Relaxed structures: Fm-3m TiN(100) on C2/m TiO(20-1)

3 cells of TiN(100) on 1 of TiO(20-1), with [001] along [010]; the film is strained by −1.2% and −2.5% in the plane and +0.8% along its normal. The learned potential PET-MAD placed the film on the substrate, for up to three pairs of terminations. DFT then relaxed up to 6 Å on each side of the interface, with the rest of the substrate held and the rest of the film rigid, and the same atoms of each slab alone.

The interface (18 N, 15 O and 33 Ti atoms), relaxed in r2SCAN+rVV10:
66
Lattice="4.1283 0 0 2.0641 6.2722 0 0 0 38.4" pbc="T T F"
O 4.122 0.028 7.644
O 2.061 1.86 7.655
O 4.119 4.126 7.674
Ti 4.124 6.035 7.75
Ti 4.122 2.164 7.786
Ti 2.06 2.054 9.714
Ti 4.126 4.051 9.717
Ti 2.061 6.241 9.731
O 4.125 6.194 9.719
O 2.061 4.139 9.804
Ti 4.125 1.941 11.68
O 2.061 2.069 11.795
O 4.128 4.072 11.802
O 2.058 6.206 11.803
Ti 2.064 4.197 11.911
O 4.128 2.009 13.781
Ti 4.128 4.125 13.847
Ti 2.065 6.157 13.809
Ti 2.064 2.098 13.856
O 4.128 6.241 13.916
Ti 2.065 4.035 15.764
O 2.064 2.055 15.891
O 4.13 4.216 15.887
O 2.065 6.162 15.874
Ti 2.065 0.073 16.037
Ti 4.131 0.018 17.926
Ti 2.065 1.977 17.926
O 2.067 4.132 17.928
Ti 4.13 4.276 17.95
O 4.128 2.107 18.011
N 2.067 2.085 20.042
N 4.13 4.151 20.05
N 2.066 6.257 20.046
Ti 4.131 2.058 20.124
Ti 2.066 4.179 20.125
Ti 4.13 6.252 20.084
Ti 2.067 2.06 22.183
N 4.131 2.076 22.213
N 2.068 4.157 22.2
Ti 4.131 4.169 22.171
N 4.131 6.25 22.191
Ti 2.067 6.254 22.203
N 2.068 2.068 24.338
Ti 4.131 2.056 24.317
Ti 2.067 4.165 24.323
N 4.131 4.157 24.334
N 2.068 6.247 24.344
Ti 4.132 6.25 24.337
Ti 2.067 2.068 26.486
N 4.132 2.067 26.453
N 2.068 4.157 26.453
Ti 4.131 4.158 26.486
Ti 2.067 6.249 26.486
N 4.132 6.248 26.453
N 2.066 2.065 28.596
Ti 4.129 2.065 28.574
Ti 2.065 4.156 28.574
N 4.13 4.155 28.596
N 2.066 6.246 28.596
Ti 4.129 6.246 28.574
Ti 2.067 2.064 30.595
Ti 4.131 4.155 30.595
Ti 2.067 6.246 30.595
N 4.131 2.067 30.8
N 2.067 4.158 30.8
N 4.131 6.248 30.8

The strained slab of Fm-3m TiN(100) alone (18 N and 18 Ti atoms), relaxed in r2SCAN+rVV10:
36
Lattice="4.1283 0 0 2.0641 6.2722 0 0 0 24" pbc="T T F"
N 2.072 2.042 6.618
N 4.136 4.133 6.618
N 2.072 6.223 6.618
Ti 4.136 2.042 6.802
Ti 2.072 4.133 6.802
Ti 4.136 6.223 6.802
Ti 2.072 2.042 8.842
N 4.136 2.042 8.79
N 2.072 4.133 8.79
Ti 4.136 4.133 8.842
Ti 2.072 6.224 8.842
N 4.136 6.224 8.79
Ti 4.136 2.042 10.894
Ti 2.072 4.133 10.894
Ti 4.136 6.223 10.894
N 2.072 2.042 10.966
N 4.136 4.133 10.966
N 2.072 6.224 10.966
Ti 2.072 2.043 13.084
N 4.137 2.042 13.05
N 2.072 4.133 13.05
Ti 4.136 4.134 13.084
Ti 2.072 6.225 13.084
N 4.137 6.224 13.05
N 2.071 2.04 15.194
Ti 4.133 2.041 15.172
Ti 2.069 4.131 15.172
N 4.135 4.131 15.194
N 2.071 6.222 15.194
Ti 4.133 6.222 15.172
Ti 2.071 2.04 17.193
Ti 4.135 4.131 17.193
Ti 2.071 6.222 17.193
N 4.136 2.043 17.398
N 2.072 4.133 17.398
N 4.136 6.224 17.398

The interface (18 N, 15 O and 33 Ti atoms), relaxed in r2SCAN+rVV10:
66
Lattice="4.1283 0 0 2.0641 6.2722 0 0 0 38.4" pbc="T T F"
O 4.12 1.949 7.54
O 2.057 4.112 7.523
Ti 2.053 2.026 7.869
Ti 4.121 4.067 7.93
Ti 2.052 6.131 7.851
Ti 4.124 6.106 9.723
Ti 4.128 2.046 9.772
O 2.064 1.974 9.867
O 4.118 4.082 9.862
O 2.059 6.196 9.862
Ti 2.058 1.984 11.908
Ti 4.129 4.036 11.888
Ti 2.066 6.209 11.921
O 4.129 6.154 11.856
O 2.063 4.091 11.977
Ti 4.127 1.905 13.821
O 2.063 2.079 13.946
O 4.127 4.037 13.944
O 2.063 6.191 13.946
Ti 2.063 4.203 14.099
O 4.128 2.02 15.945
Ti 2.063 2.122 16.003
Ti 4.127 4.125 15.992
Ti 2.063 6.159 15.96
O 4.127 6.24 16.066
Ti 2.062 4.043 18.02
Ti 2.063 0.156 18.146
O 2.064 2.087 18.054
O 4.126 4.284 18.058
O 2.063 6.173 18.053
Ti 2.063 2.08 20.148
N 2.064 4.179 20.148
Ti 4.128 0.049 20.161
N 4.127 2.081 20.204
Ti 4.128 4.097 20.189
N 4.127 6.239 20.195
N 2.063 2.078 22.278
Ti 4.127 2.061 22.349
Ti 2.063 4.179 22.305
N 4.128 4.153 22.278
Ti 4.128 6.247 22.303
N 2.064 6.256 22.275
Ti 2.064 2.068 24.409
N 2.063 4.159 24.448
Ti 4.127 4.165 24.397
Ti 2.064 6.25 24.413
N 4.128 6.254 24.445
N 4.128 2.071 24.472
N 2.064 2.068 26.557
Ti 4.127 2.069 26.59
Ti 2.063 4.16 26.59
N 4.128 4.159 26.557
N 2.064 6.25 26.557
Ti 4.127 6.251 26.59
Ti 2.061 2.066 28.679
N 4.126 2.066 28.701
N 2.062 4.157 28.701
Ti 4.125 4.157 28.679
Ti 2.061 6.248 28.679
N 4.126 6.248 28.701
Ti 4.127 2.066 30.7
Ti 2.063 4.157 30.7
Ti 4.127 6.247 30.7
N 2.063 2.068 30.905
N 4.127 4.159 30.905
N 2.063 6.25 30.905
